Relaxed structures from a DFT study of an adlayer of MoCp on Si-terminated Mo3Si(110)

They can include metastable forms and reference structures, such as a clean host or a free molecule. Learned potentials proposed many of the starting structures, and made any amorphous part.

A slab (C15H15Mo75Si36), relaxed in rev-vdW-DF2 with the first 48 atoms held:
141
Lattice="14.6733 0 0 -4.8911 13.8341 0 0 0 27.5" pbc="T T F"
Si 7.337 0 6
Si 3.261 1.153 6
Si -0.815 2.306 6
Si 9.782 3.459 6
Si 5.706 4.611 6
Si 1.63 5.764 6
Si -2.446 6.917 6
Si 8.152 8.07 6
Si 4.076 9.223 6
Si 0 10.376 6
Si -4.076 11.528 6
Si 6.522 12.681 6
Mo 0.815 0.288 6.865
Mo 9.782 0.865 6.865
Mo 7.337 2.594 6.865
Mo 1.63 3.17 6.865
Mo -0.815 4.9 6.865
Mo 8.152 5.476 6.865
Mo 5.706 7.205 6.865
Mo 0 7.782 6.865
Mo -2.446 9.511 6.865
Mo 6.521 10.087 6.865
Mo 4.076 11.817 6.865
Mo -1.63 12.393 6.865
Mo 5.299 0.576 7.729
Mo 12.635 0.576 7.729
Mo 4.484 2.882 7.729
Mo 11.82 2.882 7.729
Mo 3.668 5.188 7.729
Mo 11.005 5.188 7.729
Mo 2.853 7.493 7.729
Mo 10.19 7.493 7.729
Mo 2.038 9.799 7.729
Mo 9.375 9.799 7.729
Mo 1.223 12.105 7.729
Mo 8.559 12.105 7.729
Mo 8.152 0.288 8.594
Mo 2.446 0.865 8.594
Mo 0 2.594 8.594
Mo 8.967 3.17 8.594
Mo 6.522 4.9 8.594
Mo 0.815 5.476 8.594
Mo -1.63 7.205 8.594
Mo 7.337 7.782 8.594
Mo 4.891 9.511 8.594
Mo -0.815 10.087 8.594
Mo -3.261 11.817 8.594
Mo 5.706 12.393 8.594
Si 0 0.001 9.447
Si 10.582 1.156 9.427
Si 6.529 2.298 9.431
Si -1.623 4.595 9.431
Si 8.955 5.758 9.448
Si 4.89 6.913 9.428
Si 0.802 8.054 9.443
Si 11.402 9.235 9.426
Si 7.329 10.368 9.425
Si 3.273 11.544 9.443
Si -0.831 12.688 9.441
Si 2.44 3.458 9.451
Mo 4.171 1.465 10.322
Mo 12.934 1.989 10.318
Mo 11.382 6.615 10.288
Mo 3.223 8.951 10.296
Mo 0.841 10.649 10.297
Mo 9.678 11.193 10.316
Mo 10.662 3.79 10.366
Mo 4.802 4.291 10.359
Mo 2.513 6.113 10.361
Mo 9.046 8.363 10.366
Mo 7.414 12.999 10.362
Mo 1.554 13.486 10.364
Mo 8.551 1.728 11.148
Mo 7.708 4.008 11.12
Mo -0.427 6.31 11.121
Mo 6.889 6.337 11.114
Mo 6.123 8.648 11.137
Mo -1.266 8.651 11.111
Mo -2.075 10.951 11.149
Mo 5.345 10.958 11.123
Mo 4.512 13.287 11.124
Mo 1.221 1.722 11.173
Mo 0.4 4.023 11.159
Mo -2.868 13.262 11.172
Mo 11.298 1.455 12.102
Mo 5.799 1.992 12.108
Mo 3.184 3.759 12.123
Mo 12.293 4.358 12.082
Mo 9.774 6.048 12.062
Mo 4.147 6.721 12.082
Mo 1.598 8.365 12.053
Mo 10.668 8.949 12.086
Mo 8.074 10.579 12.102
Mo 2.472 11.233 12.05
Mo -0.09 12.88 12.092
Mo 9.008 13.562 12.119
Si 3.353 1.178 12.697
Si 13.758 2.278 12.696
Si 12.216 6.916 12.748
Si 10.498 11.488 12.695
Si 9.73 3.545 12.775
Si 5.666 4.599 12.761
Si 1.602 5.849 12.769
Si 8.164 7.969 12.775
Si 4.067 9.306 12.756
Si -0.002 10.299 12.754
Si 6.544 12.684 12.761
Si 2.472 13.744 12.771
Mo 7.876 5.399 13.706
Mo -0.222 7.698 13.698
Mo 4.292 11.95 13.7
H 10.25 0.204 15.7
H 9.037 3.417 15.738
H 6.345 3.644 15.737
C 8.475 4.347 15.709
C 7.056 4.465 15.717
H 1.033 5.745 15.709
C 9.033 5.667 15.703
H -1.659 5.844 15.715
C 6.729 5.86 15.716
H 10.091 5.915 15.706
H 5.726 6.279 15.726
C 0.43 6.649 15.689
C 7.949 6.597 15.718
C -0.993 6.703 15.708
C 0.926 7.993 15.692
C -1.386 8.079 15.729
H 1.973 8.285 15.693
C -0.202 8.872 15.727
H 4.723 9.711 15.745
C 4.538 10.782 15.716
H 2.289 10.916 15.72
C 3.252 11.417 15.709
H 6.61 11.638 15.738
C 5.535 11.797 15.717
C 3.466 12.828 15.712
C 4.872 13.066 15.704
H 2.69 13.589 15.744
H 8.04 7.68 15.753
H -2.406 8.455 15.751
H -0.172 9.958 15.768

A slab (C15H15Mo75Si36), relaxed in rev-vdW-DF2 with the first 48 atoms held:
141
Lattice="14.6733 0 0 -4.8911 13.8341 0 0 0 27.5" pbc="T T F"
Si 7.337 0 6
Si 3.261 1.153 6
Si -0.815 2.306 6
Si 9.782 3.459 6
Si 5.706 4.611 6
Si 1.63 5.764 6
Si -2.446 6.917 6
Si 8.152 8.07 6
Si 4.076 9.223 6
Si 0 10.376 6
Si -4.076 11.528 6
Si 6.522 12.681 6
Mo 0.815 0.288 6.865
Mo 9.782 0.865 6.865
Mo 7.337 2.594 6.865
Mo 1.63 3.17 6.865
Mo -0.815 4.9 6.865
Mo 8.152 5.476 6.865
Mo 5.706 7.205 6.865
Mo 0 7.782 6.865
Mo -2.446 9.511 6.865
Mo 6.521 10.087 6.865
Mo 4.076 11.817 6.865
Mo -1.63 12.393 6.865
Mo 5.299 0.576 7.729
Mo 12.635 0.576 7.729
Mo 4.484 2.882 7.729
Mo 11.82 2.882 7.729
Mo 3.668 5.188 7.729
Mo 11.005 5.188 7.729
Mo 2.853 7.493 7.729
Mo 10.19 7.493 7.729
Mo 2.038 9.799 7.729
Mo 9.375 9.799 7.729
Mo 1.223 12.105 7.729
Mo 8.559 12.105 7.729
Mo 8.152 0.288 8.594
Mo 2.446 0.865 8.594
Mo 0 2.594 8.594
Mo 8.967 3.17 8.594
Mo 6.522 4.9 8.594
Mo 0.815 5.476 8.594
Mo -1.63 7.205 8.594
Mo 7.337 7.782 8.594
Mo 4.891 9.511 8.594
Mo -0.815 10.087 8.594
Mo -3.261 11.817 8.594
Mo 5.706 12.393 8.594
Si 0 0.001 9.447
Si 10.582 1.156 9.428
Si 6.528 2.298 9.43
Si -1.624 4.595 9.431
Si 8.955 5.759 9.447
Si 4.891 6.913 9.429
Si 0.801 8.054 9.443
Si 11.402 9.235 9.426
Si 7.329 10.368 9.425
Si 3.273 11.545 9.443
Si -0.831 12.689 9.441
Si 2.439 3.458 9.451
Mo 4.171 1.467 10.323
Mo 12.934 1.99 10.318
Mo 11.381 6.616 10.288
Mo 3.222 8.952 10.295
Mo 0.84 10.649 10.297
Mo 9.678 11.194 10.317
Mo 10.661 3.79 10.366
Mo 4.801 4.292 10.36
Mo 2.512 6.114 10.36
Mo 9.046 8.364 10.366
Mo 7.413 12.999 10.362
Mo 1.553 13.487 10.365
Mo 8.551 1.727 11.147
Mo 7.709 4.008 11.117
Mo -0.428 6.311 11.121
Mo 6.888 6.335 11.116
Mo 6.123 8.647 11.138
Mo -1.267 8.652 11.112
Mo -2.076 10.952 11.149
Mo 5.346 10.957 11.122
Mo 4.511 13.286 11.125
Mo 1.22 1.723 11.173
Mo 0.4 4.024 11.16
Mo -2.868 13.263 11.172
Mo 2.472 11.233 12.05
Mo 11.298 1.454 12.101
Mo 5.801 1.993 12.11
Mo 3.184 3.76 12.122
Mo 12.294 4.358 12.081
Mo 9.775 6.047 12.062
Mo 4.144 6.721 12.08
Mo 1.596 8.366 12.053
Mo 10.667 8.949 12.087
Mo 8.075 10.579 12.103
Mo -0.09 12.881 12.092
Mo 9.007 13.562 12.119
Si 3.353 1.179 12.697
Si 13.758 2.278 12.695
Si 12.216 6.914 12.749
Si 10.499 11.488 12.696
Si 9.731 3.543 12.777
Si 5.665 4.602 12.761
Si 1.602 5.85 12.769
Si 8.164 7.965 12.774
Si 4.068 9.306 12.755
Si -0.003 10.3 12.755
Si 6.544 12.683 12.762
Si 2.473 13.742 12.772
Mo 7.89 5.364 13.706
Mo -0.223 7.7 13.698
Mo 4.294 11.938 13.7
H 10.4 0.108 15.708
H 6.731 3.356 15.735
C 7.265 4.303 15.721
C 8.68 4.471 15.723
C 6.666 5.604 15.714
H -1.603 5.808 15.716
H 1.091 5.793 15.713
H 5.6 5.815 15.728
C 8.964 5.87 15.703
H 9.951 6.326 15.706
C 7.713 6.569 15.705
C -0.963 6.686 15.71
C 0.461 6.678 15.692
H 7.585 7.648 15.73
C -1.399 8.049 15.729
C 0.913 8.037 15.691
H 1.95 8.363 15.691
C -0.242 8.879 15.723
H 4.557 9.673 15.749
C 4.451 10.755 15.718
H 2.217 11.054 15.718
C 3.216 11.481 15.708
H 6.581 11.458 15.736
C 5.52 11.694 15.717
C 3.533 12.875 15.71
C 4.952 13.008 15.707
H 2.816 13.691 15.743
H 9.416 3.672 15.763
H -2.43 8.394 15.752
H -0.246 9.966 15.763

A slab (C15H15Mo75Si36), relaxed in rev-vdW-DF2 with the first 48 atoms held:
141
Lattice="14.6733 0 0 -4.8911 13.8341 0 0 0 27.5" pbc="T T F"
Si 7.337 0 6
Si 3.261 1.153 6
Si -0.815 2.306 6
Si 9.782 3.459 6
Si 5.706 4.611 6
Si 1.63 5.764 6
Si -2.446 6.917 6
Si 8.152 8.07 6
Si 4.076 9.223 6
Si 0 10.376 6
Si -4.076 11.528 6
Si 6.522 12.681 6
Mo 0.815 0.288 6.865
Mo 9.782 0.865 6.865
Mo 7.337 2.594 6.865
Mo 1.63 3.17 6.865
Mo -0.815 4.9 6.865
Mo 8.152 5.476 6.865
Mo 5.706 7.205 6.865
Mo 0 7.782 6.865
Mo -2.446 9.511 6.865
Mo 6.521 10.087 6.865
Mo 4.076 11.817 6.865
Mo -1.63 12.393 6.865
Mo 5.299 0.576 7.729
Mo 12.635 0.576 7.729
Mo 4.484 2.882 7.729
Mo 11.82 2.882 7.729
Mo 3.668 5.188 7.729
Mo 11.005 5.188 7.729
Mo 2.853 7.493 7.729
Mo 10.19 7.493 7.729
Mo 2.038 9.799 7.729
Mo 9.375 9.799 7.729
Mo 1.223 12.105 7.729
Mo 8.559 12.105 7.729
Mo 8.152 0.288 8.594
Mo 2.446 0.865 8.594
Mo 0 2.594 8.594
Mo 8.967 3.17 8.594
Mo 6.522 4.9 8.594
Mo 0.815 5.476 8.594
Mo -1.63 7.205 8.594
Mo 7.337 7.782 8.594
Mo 4.891 9.511 8.594
Mo -0.815 10.087 8.594
Mo -3.261 11.817 8.594
Mo 5.706 12.393 8.594
Si 0 0.001 9.447
Si 10.582 1.156 9.428
Si 6.528 2.298 9.431
Si -1.624 4.595 9.431
Si 8.955 5.759 9.447
Si 4.891 6.913 9.428
Si 0.801 8.054 9.443
Si 11.402 9.235 9.427
Si 7.329 10.368 9.425
Si 3.273 11.545 9.443
Si -0.831 12.688 9.441
Si 2.44 3.458 9.451
Mo 4.171 1.466 10.323
Mo 12.934 1.99 10.318
Mo 11.381 6.616 10.288
Mo 3.222 8.951 10.296
Mo 0.841 10.649 10.297
Mo 9.678 11.193 10.316
Mo 10.662 3.79 10.366
Mo 4.801 4.292 10.359
Mo 2.512 6.114 10.36
Mo 9.046 8.364 10.365
Mo 7.413 12.999 10.362
Mo 1.553 13.487 10.364
Mo 8.551 1.727 11.147
Mo 7.709 4.008 11.117
Mo -0.428 6.31 11.121
Mo 6.888 6.336 11.116
Mo 6.123 8.647 11.138
Mo -1.267 8.652 11.113
Mo -2.075 10.952 11.149
Mo 5.345 10.958 11.123
Mo 4.511 13.286 11.124
Mo 1.22 1.723 11.173
Mo 0.4 4.023 11.159
Mo -2.868 13.263 11.172
Mo 2.472 11.233 12.05
Mo 11.298 1.454 12.101
Mo 5.801 1.994 12.11
Mo 3.184 3.759 12.122
Mo 12.294 4.359 12.081
Mo 9.774 6.047 12.062
Mo 4.143 6.721 12.079
Mo 1.597 8.366 12.053
Mo 10.667 8.949 12.087
Mo 8.075 10.579 12.103
Mo -0.09 12.88 12.092
Mo 9.008 13.562 12.119
Si 3.353 1.179 12.697
Si 13.758 2.278 12.696
Si 12.216 6.915 12.749
Si 10.498 11.488 12.696
Si 9.732 3.542 12.778
Si 5.665 4.603 12.76
Si 1.602 5.849 12.768
Si 8.164 7.965 12.773
Si 4.067 9.306 12.756
Si -0.002 10.299 12.756
Si 6.544 12.682 12.762
Si 2.471 13.744 12.772
Mo 7.891 5.359 13.706
Mo -0.221 7.694 13.699
Mo 4.29 11.951 13.701
H 10.253 0.206 15.697
H 6.809 3.31 15.734
C 7.305 4.277 15.721
C 8.713 4.5 15.727
C 6.657 5.553 15.713
H 5.583 5.722 15.727
H -1.577 5.777 15.709
H 1.119 5.796 15.707
C 8.942 5.909 15.705
H 9.91 6.403 15.709
C 7.664 6.558 15.703
C -0.947 6.663 15.706
C 0.477 6.673 15.688
H 7.494 7.632 15.725
C -1.399 8.021 15.731
C 0.913 8.036 15.692
H 1.946 8.373 15.693
C -0.252 8.865 15.727
C 4.528 10.788 15.72
H 2.279 10.933 15.723
C 3.246 11.428 15.71
H 6.604 11.636 15.741
C 5.529 11.799 15.719
C 3.465 12.838 15.709
C 4.872 13.07 15.702
H 2.692 13.602 15.739
H 9.481 3.731 15.767
H -2.434 8.353 15.756
H 4.709 9.716 15.752
H -0.269 9.951 15.77

A slab (C15H15Mo75Si36), relaxed in rev-vdW-DF2 with the first 48 atoms held:
141
Lattice="14.6733 0 0 -4.8911 13.8341 0 0 0 27.5" pbc="T T F"
Si 7.337 0 6
Si 3.261 1.153 6
Si -0.815 2.306 6
Si 9.782 3.459 6
Si 5.706 4.611 6
Si 1.63 5.764 6
Si -2.446 6.917 6
Si 8.152 8.07 6
Si 4.076 9.223 6
Si 0 10.376 6
Si -4.076 11.528 6
Si 6.522 12.681 6
Mo 0.815 0.288 6.865
Mo 9.782 0.865 6.865
Mo 7.337 2.594 6.865
Mo 1.63 3.17 6.865
Mo -0.815 4.9 6.865
Mo 8.152 5.476 6.865
Mo 5.706 7.205 6.865
Mo 0 7.782 6.865
Mo -2.446 9.511 6.865
Mo 6.521 10.087 6.865
Mo 4.076 11.817 6.865
Mo -1.63 12.393 6.865
Mo 5.299 0.576 7.729
Mo 12.635 0.576 7.729
Mo 4.484 2.882 7.729
Mo 11.82 2.882 7.729
Mo 3.668 5.188 7.729
Mo 11.005 5.188 7.729
Mo 2.853 7.493 7.729
Mo 10.19 7.493 7.729
Mo 2.038 9.799 7.729
Mo 9.375 9.799 7.729
Mo 1.223 12.105 7.729
Mo 8.559 12.105 7.729
Mo 8.152 0.288 8.594
Mo 2.446 0.865 8.594
Mo 0 2.594 8.594
Mo 8.967 3.17 8.594
Mo 6.522 4.9 8.594
Mo 0.815 5.476 8.594
Mo -1.63 7.205 8.594
Mo 7.337 7.782 8.594
Mo 4.891 9.511 8.594
Mo -0.815 10.087 8.594
Mo -3.261 11.817 8.594
Mo 5.706 12.393 8.594
Si 10.586 1.147 9.448
Si 6.521 2.301 9.429
Si 2.432 3.442 9.443
Si 13.032 4.624 9.427
Si 8.96 5.757 9.425
Si 4.903 6.933 9.443
Si 0.799 8.076 9.441
Si -3.261 9.224 9.447
Si 7.321 10.379 9.428
Si 3.268 11.521 9.43
Si -4.885 13.818 9.431
Si -0.821 12.681 9.451
Mo 13.012 2.004 10.288
Mo 4.853 4.34 10.296
Mo 2.471 6.037 10.297
Mo 11.308 6.582 10.316
Mo 0.91 10.688 10.322
Mo 9.673 11.213 10.318
Mo 4.143 1.502 10.361
Mo 10.676 3.752 10.365
Mo 9.044 8.388 10.362
Mo 3.184 8.875 10.364
Mo 7.401 13.013 10.366
Mo 1.541 13.515 10.359
Mo 1.203 1.698 11.12
Mo 8.519 1.726 11.114
Mo 0.364 4.039 11.113
Mo 7.753 4.037 11.137
Mo -0.444 6.34 11.149
Mo 6.975 6.347 11.122
Mo 6.142 8.675 11.124
Mo 5.29 10.951 11.147
Mo 4.447 13.232 11.119
Mo -1.237 8.651 11.172
Mo -2.04 10.945 11.173
Mo -2.861 13.245 11.159
Mo 4.103 6.622 12.05
Mo 11.404 1.437 12.062
Mo 5.777 2.109 12.082
Mo 3.229 3.753 12.053
Mo 12.298 4.338 12.085
Mo 9.705 5.967 12.102
Mo 1.541 8.267 12.092
Mo 10.638 8.95 12.119
Mo 8.038 10.677 12.102
Mo 2.539 11.213 12.107
Mo -0.076 12.982 12.122
Mo 9.033 13.582 12.082
Si 13.846 2.305 12.749
Si 12.129 6.876 12.695
Si 0.092 10.4 12.697
Si 10.498 11.5 12.696
Si 3.234 1.236 12.769
Si 9.795 3.357 12.776
Si 5.698 4.695 12.757
Si 1.629 5.686 12.755
Si 8.174 8.072 12.761
Si 4.103 9.132 12.771
Si 6.468 12.767 12.775
Si 2.406 13.821 12.76
Mo 9.508 0.785 13.705
Mo 1.412 3.074 13.698
Mo 5.924 7.329 13.701
C 10.673 0.996 15.706
H 0.137 1.104 15.708
H 2.83 1.237 15.712
H 11.742 1.193 15.711
C 8.38 1.296 15.715
H 7.398 1.762 15.721
C 0.728 2.017 15.706
C 9.635 1.976 15.722
C 2.151 2.087 15.691
C 0.219 3.355 15.729
C 2.53 3.466 15.692
H 3.547 3.848 15.695
C 1.329 4.247 15.723
C 6.092 6.157 15.723
H 3.855 6.436 15.722
C 4.851 6.871 15.71
H 8.215 6.879 15.738
C 7.153 7.106 15.718
C 5.155 8.268 15.707
C 6.572 8.415 15.702
H 4.429 9.076 15.736
H 7.12 9.353 15.699
H 5.679 12.581 15.733
H 3.002 12.934 15.734
C 5.162 13.537 15.707
C 3.751 13.723 15.715
H 9.777 3.053 15.757
H -0.829 3.642 15.755
H 6.21 5.076 15.757
H 1.267 5.332 15.765

A slab (C20H20Mo76Si36), relaxed in rev-vdW-DF2 with the first 48 atoms held:
152
Lattice="14.6733 0 0 -4.8911 13.8341 0 0 0 27.5" pbc="T T F"
Si 7.337 0 6
Si 3.261 1.153 6
Si -0.815 2.306 6
Si 9.782 3.459 6
Si 5.706 4.611 6
Si 1.63 5.764 6
Si -2.446 6.917 6
Si 8.152 8.07 6
Si 4.076 9.223 6
Si 0 10.376 6
Si -4.076 11.528 6
Si 6.522 12.681 6
Mo 0.815 0.288 6.865
Mo 9.782 0.865 6.865
Mo 7.337 2.594 6.865
Mo 1.63 3.17 6.865
Mo -0.815 4.9 6.865
Mo 8.152 5.476 6.865
Mo 5.706 7.205 6.865
Mo 0 7.782 6.865
Mo -2.446 9.511 6.865
Mo 6.521 10.087 6.865
Mo 4.076 11.817 6.865
Mo -1.63 12.393 6.865
Mo 5.299 0.576 7.729
Mo 12.635 0.576 7.729
Mo 4.484 2.882 7.729
Mo 11.82 2.882 7.729
Mo 3.668 5.188 7.729
Mo 11.005 5.188 7.729
Mo 2.853 7.493 7.729
Mo 10.19 7.493 7.729
Mo 2.038 9.799 7.729
Mo 9.375 9.799 7.729
Mo 1.223 12.105 7.729
Mo 8.559 12.105 7.729
Mo 8.152 0.288 8.594
Mo 2.446 0.865 8.594
Mo 0 2.594 8.594
Mo 8.967 3.17 8.594
Mo 6.522 4.9 8.594
Mo 0.815 5.476 8.594
Mo -1.63 7.205 8.594
Mo 7.337 7.782 8.594
Mo 4.891 9.511 8.594
Mo -0.815 10.087 8.594
Mo -3.261 11.817 8.594
Mo 5.706 12.393 8.594
Si 14.668 0.009 9.438
Si 10.605 1.152 9.427
Si 6.514 2.307 9.426
Si 2.45 3.45 9.438
Si -1.605 4.606 9.443
Si 8.942 5.77 9.443
Si 4.886 6.926 9.438
Si 0.822 8.069 9.426
Si 11.405 9.224 9.427
Si 7.342 10.367 9.438
Si 3.286 11.523 9.443
Si -0.841 12.687 9.443
Mo 10.616 3.784 10.296
Mo 11.394 6.592 10.296
Mo 0.834 10.701 10.296
Mo 1.612 13.509 10.296
Mo 4.169 1.433 10.364
Mo 12.951 2.026 10.364
Mo 4.806 4.284 10.357
Mo 2.531 6.092 10.357
Mo 9.059 8.35 10.364
Mo 3.168 8.943 10.364
Mo 9.697 11.201 10.357
Mo 7.422 13.008 10.357
Mo 1.222 1.73 11.146
Mo 8.559 1.728 11.125
Mo 0.461 4.037 11.131
Mo 7.703 4.008 11.113
Mo 6.876 6.338 11.131
Mo -0.366 6.368 11.113
Mo -1.223 8.647 11.125
Mo 6.114 8.646 11.146
Mo -2.08 10.926 11.114
Mo 5.353 10.953 11.131
Mo -2.907 13.257 11.131
Mo 4.525 13.284 11.114
Mo 12.253 4.352 12.05
Mo 9.757 6.024 12.05
Mo 2.471 11.268 12.05
Mo -0.026 12.941 12.05
Mo 11.297 1.476 12.087
Mo 5.823 1.983 12.087
Mo 3.228 3.677 12.117
Mo 4.109 6.699 12.117
Mo 1.513 8.392 12.087
Mo 10.713 8.9 12.087
Mo 8.118 10.594 12.118
Mo 9.001 13.616 12.118
Si 3.292 1.062 12.772
Si -0.847 2.399 12.773
Si 9.734 3.526 12.754
Si 5.672 4.587 12.762
Si 1.665 5.788 12.762
Si -2.397 6.85 12.754
Si 8.184 7.977 12.773
Si 4.044 9.314 12.773
Si -0.048 10.444 12.755
Si 10.563 11.504 12.762
Si 6.556 12.706 12.762
Si 2.494 13.766 12.755
Mo -0.565 4.972 13.698
Mo 7.901 5.405 13.698
Mo 4.332 11.875 13.699
Mo -1.886 12.335 13.699
H 3.029 0.81 15.72
H -0.449 2.671 15.724
H 6.54 3.511 15.73
C -0.479 3.758 15.699
H 11.99 4.202 15.717
H 1.694 4.313 15.693
C 7.159 4.404 15.716
C 8.582 4.441 15.725
C 0.652 4.623 15.698
C 13.014 4.566 15.706
C 6.684 5.755 15.698
C 8.995 5.811 15.706
C -1.246 5.936 15.725
C 0.177 5.973 15.716
H 5.642 6.065 15.692
H 10.019 6.175 15.717
C 7.815 6.62 15.699
H 0.796 6.867 15.729
H 7.785 7.706 15.723
H 4.293 9.568 15.722
H -3.364 10.533 15.735
C 4.339 10.654 15.698
H 6.546 11.061 15.683
H 2.172 11.244 15.721
C -1.271 11.336 15.727
C -2.693 11.387 15.718
C 5.527 11.44 15.694
C 3.217 11.539 15.708
C -0.774 12.679 15.708
C -3.084 12.764 15.694
C 5.144 12.82 15.717
C 3.722 12.88 15.726
H 0.27 12.981 15.721
H -4.106 13.137 15.683
C -1.901 13.558 15.698
H 5.821 13.67 15.734
H 9.237 3.575 15.763
H -1.902 6.803 15.762
H -0.669 10.43 15.766
H 3.127 13.789 15.765

A slab (C20H20Mo76Si36), relaxed in rev-vdW-DF2 with the first 48 atoms held:
152
Lattice="14.6733 0 0 -4.8911 13.8341 0 0 0 27.5" pbc="T T F"
Si 7.337 0 6
Si 3.261 1.153 6
Si -0.815 2.306 6
Si 9.782 3.459 6
Si 5.706 4.611 6
Si 1.63 5.764 6
Si -2.446 6.917 6
Si 8.152 8.07 6
Si 4.076 9.223 6
Si 0 10.376 6
Si -4.076 11.528 6
Si 6.522 12.681 6
Mo 0.815 0.288 6.865
Mo 9.782 0.865 6.865
Mo 7.337 2.594 6.865
Mo 1.63 3.17 6.865
Mo -0.815 4.9 6.865
Mo 8.152 5.476 6.865
Mo 5.706 7.205 6.865
Mo 0 7.782 6.865
Mo -2.446 9.511 6.865
Mo 6.521 10.087 6.865
Mo 4.076 11.817 6.865
Mo -1.63 12.393 6.865
Mo 5.299 0.576 7.729
Mo 12.635 0.576 7.729
Mo 4.484 2.882 7.729
Mo 11.82 2.882 7.729
Mo 3.668 5.188 7.729
Mo 11.005 5.188 7.729
Mo 2.853 7.493 7.729
Mo 10.19 7.493 7.729
Mo 2.038 9.799 7.729
Mo 9.375 9.799 7.729
Mo 1.223 12.105 7.729
Mo 8.559 12.105 7.729
Mo 8.152 0.288 8.594
Mo 2.446 0.865 8.594
Mo 0 2.594 8.594
Mo 8.967 3.17 8.594
Mo 6.522 4.9 8.594
Mo 0.815 5.476 8.594
Mo -1.63 7.205 8.594
Mo 7.337 7.782 8.594
Mo 4.891 9.511 8.594
Mo -0.815 10.087 8.594
Mo -3.261 11.817 8.594
Mo 5.706 12.393 8.594
Si 14.669 0.009 9.438
Si 10.605 1.152 9.427
Si 6.514 2.307 9.427
Si 2.45 3.45 9.438
Si -1.605 4.606 9.443
Si 8.941 5.77 9.443
Si 4.886 6.926 9.438
Si 0.822 8.069 9.426
Si 11.406 9.224 9.426
Si 7.342 10.367 9.438
Si 3.286 11.523 9.443
Si -0.841 12.687 9.443
Mo 10.616 3.784 10.296
Mo 11.394 6.592 10.296
Mo 0.834 10.701 10.296
Mo 1.612 13.509 10.296
Mo 4.168 1.433 10.364
Mo 12.951 2.025 10.364
Mo 4.806 4.284 10.357
Mo 2.53 6.092 10.357
Mo 9.06 8.35 10.364
Mo 3.168 8.943 10.364
Mo 9.697 11.201 10.357
Mo 7.422 13.008 10.357
Mo 1.223 1.729 11.146
Mo 8.559 1.729 11.124
Mo 0.461 4.036 11.131
Mo 7.703 4.008 11.114
Mo 6.875 6.339 11.131
Mo -0.366 6.367 11.115
Mo -1.223 8.646 11.124
Mo 6.114 8.646 11.146
Mo -2.08 10.925 11.115
Mo 5.353 10.954 11.131
Mo -2.906 13.257 11.131
Mo 4.525 13.284 11.114
Mo 12.253 4.352 12.05
Mo 9.756 6.024 12.05
Mo 2.471 11.269 12.05
Mo -0.025 12.941 12.05
Mo 11.296 1.474 12.087
Mo 5.823 1.984 12.087
Mo 3.226 3.678 12.118
Mo 4.109 6.699 12.117
Mo 1.514 8.393 12.087
Mo 10.713 8.899 12.087
Mo 8.119 10.594 12.117
Mo 9.002 13.615 12.118
Si 3.293 1.062 12.774
Si -0.847 2.397 12.774
Si 9.735 3.526 12.755
Si 5.672 4.588 12.762
Si 1.664 5.79 12.762
Si -2.397 6.849 12.754
Si 8.183 7.977 12.772
Si 4.045 9.316 12.772
Si -0.049 10.444 12.754
Si 10.564 11.503 12.762
Si 6.556 12.705 12.762
Si 2.493 13.766 12.755
Mo -0.559 4.957 13.699
Mo 7.901 5.406 13.699
Mo 4.327 11.886 13.699
Mo -1.887 12.336 13.699
H 3.158 0.79 15.737
H -0.704 2.667 15.736
H 6.59 3.484 15.736
C -0.611 3.75 15.707
H 1.612 4.06 15.691
C 7.183 4.395 15.721
H 11.924 4.436 15.721
C 0.611 4.483 15.699
C 8.605 4.471 15.732
C 12.982 4.683 15.709
C 6.671 5.732 15.696
C 0.289 5.878 15.713
C 8.98 5.851 15.707
C -1.128 6.001 15.717
H 5.621 6.012 15.69
H 9.993 6.245 15.717
C 7.777 6.627 15.693
H 1.003 6.698 15.729
H -1.684 6.936 15.749
H 7.719 7.713 15.713
H 4.515 9.579 15.713
H -0.77 10.352 15.748
H -3.456 10.6 15.728
C 4.454 10.665 15.693
H 2.237 11.042 15.717
C -1.323 11.289 15.717
H 6.609 11.285 15.69
C -2.739 11.417 15.713
C 3.249 11.438 15.707
C 5.558 11.563 15.696
C -0.754 12.604 15.709
C -3.056 12.813 15.699
H 0.305 12.847 15.722
C 3.622 12.819 15.732
C 5.043 12.899 15.721
H -4.055 13.24 15.691
C -1.831 13.542 15.708
H 5.634 13.811 15.736
H 9.283 3.623 15.774
H 2.941 13.666 15.774
